Relaxed structures: C2/m TaAs2(20-1) on Fm-3m Cu(100)

2 cells of TaAs2(20-1) on 8 of Cu(100), with [010] along [001]; the film is strained by +5.0% and +4.8% in the plane and −1.9% along its normal. The learned potential PET-MAD placed the film on the substrate, for up to three pairs of terminations. DFT then relaxed up to 6 Å on each side of the interface, with the rest of the substrate held and the rest of the film rigid, and the same atoms of each slab alone.

The interface (24 As, 56 Cu and 12 Ta atoms), relaxed in r2SCAN+rVV10:
92
Lattice="2.5239 2.5239 0 -10.0957 10.0957 0 0 0 38.4" pbc="T T F"
Cu 0 2.523 7.144
Cu 2.524 2.523 7.144
Cu -2.524 5.047 7.144
Cu 0 5.047 7.144
Cu -5.048 7.571 7.144
Cu -2.524 7.571 7.144
Cu -7.572 10.095 7.144
Cu -5.048 10.095 7.144
Cu 1.261 1.261 8.863
Cu -1.263 3.784 8.863
Cu 1.261 3.784 8.863
Cu -3.787 6.308 8.863
Cu -1.263 6.308 8.863
Cu -6.311 8.832 8.863
Cu -3.787 8.832 8.863
Cu -6.311 11.356 8.863
Cu 0.001 0.001 10.64
Cu -2.523 2.525 10.64
Cu 0.001 2.525 10.64
Cu -5.047 5.049 10.64
Cu -2.523 5.049 10.64
Cu -7.571 7.573 10.64
Cu -5.047 7.573 10.64
Cu -7.571 10.097 10.64
Cu -1.262 1.262 12.394
Cu 1.262 1.262 12.394
Cu -3.786 3.786 12.394
Cu -1.262 3.786 12.394
Cu -6.31 6.31 12.394
Cu -3.786 6.31 12.394
Cu -8.834 8.834 12.394
Cu -6.31 8.834 12.394
Cu -2.489 2.489 14.127
Cu -2.512 5.036 14.107
Cu -5.071 5.071 14.117
Cu 0.04 2.484 14.18
Cu -7.601 7.601 14.214
Cu -5.085 7.609 14.152
Cu -10.077 10.077 14.213
Cu -7.572 10.096 14.228
Cu -3.766 3.766 15.792
Cu -3.808 6.332 15.821
Cu -1.233 3.757 15.865
Cu -6.317 6.318 15.934
Cu -1.258 1.258 15.975
Cu -6.299 8.823 16.036
Cu -8.827 11.351 16.048
Cu -8.843 8.843 16.071
Cu -2.547 5.071 17.444
Cu -4.984 4.985 17.529
Cu -2.559 2.559 17.72
Cu -0.078 2.603 17.74
Cu -7.451 7.451 17.797
Cu -4.946 7.47 17.832
Cu -0.085 0.085 17.913
Cu -7.578 10.102 17.868
As -1.945 4.468 19.574
As -8.439 8.439 19.641
As -3.142 8.189 19.656
As 0.795 1.728 19.768
Ta 0.648 4.399 20.412
Ta -5.727 8.25 20.4
Ta -1.424 6.471 21.401
Ta -7.756 10.279 21.462
As -4.132 6.656 21.941
As -0.341 0.342 22.023
As -1.272 3.795 22.255
As -5.073 10.119 22.262
As -1.195 6.242 24.109
As -7.51 10.033 24.137
As -0.889 0.892 24.352
As -4.675 7.201 24.352
Ta -1.049 3.57 24.933
Ta -4.835 9.88 24.933
Ta -3.118 5.643 25.976
Ta -9.428 9.429 25.976
As 0.503 2.005 26.557
As -3.282 8.314 26.557
As -2.943 2.948 26.792
As -6.729 9.258 26.792
As -2.916 5.433 28.631
As -6.702 11.743 28.631
As -0.075 2.597 28.95
As -3.861 8.907 28.95
Ta -0.242 5.284 29.515
Ta -6.552 9.07 29.515
Ta -2.283 7.322 30.451
Ta -8.593 11.108 30.451
As 1.4 3.635 31.055
As -4.91 7.421 31.055
As -2.231 4.742 31.332
As -6.016 11.052 31.332

The strained slab of C2/m TaAs2(20-1) alone (24 As and 12 Ta atoms), relaxed in r2SCAN+rVV10:
36
Lattice="2.5239 2.5239 0 -10.0957 10.0957 0 0 0 25.6" pbc="T T F"
As -1.928 4.448 6.861
As -5.714 10.758 6.861
As 0.758 1.764 7.169
As -3.028 8.073 7.169
Ta 0.623 4.421 7.808
Ta -5.687 8.207 7.808
Ta -1.356 6.4 8.73
Ta -7.666 10.186 8.73
As 2.223 2.822 9.235
As -4.087 6.608 9.235
As -1.266 3.786 9.614
As -5.052 10.095 9.614
As -1.185 6.23 11.456
As -7.495 10.016 11.456
As -0.875 0.877 11.698
As -4.661 7.186 11.698
Ta -1.036 3.555 12.28
Ta -4.822 9.865 12.28
Ta -3.105 5.628 13.322
Ta -9.415 9.414 13.322
As 0.517 1.99 13.904
As -3.269 8.299 13.904
As -2.93 2.933 14.139
As -6.716 9.243 14.139
As -2.903 5.418 15.978
As -6.689 11.728 15.978
As -0.062 2.582 16.296
As -3.847 8.892 16.296
Ta -0.229 5.269 16.861
Ta -6.538 9.055 16.861
Ta -2.27 7.307 17.798
Ta -8.579 11.093 17.798
As 1.414 3.62 18.402
As -4.896 7.406 18.402
As -2.217 4.727 18.678
As -6.003 11.037 18.678
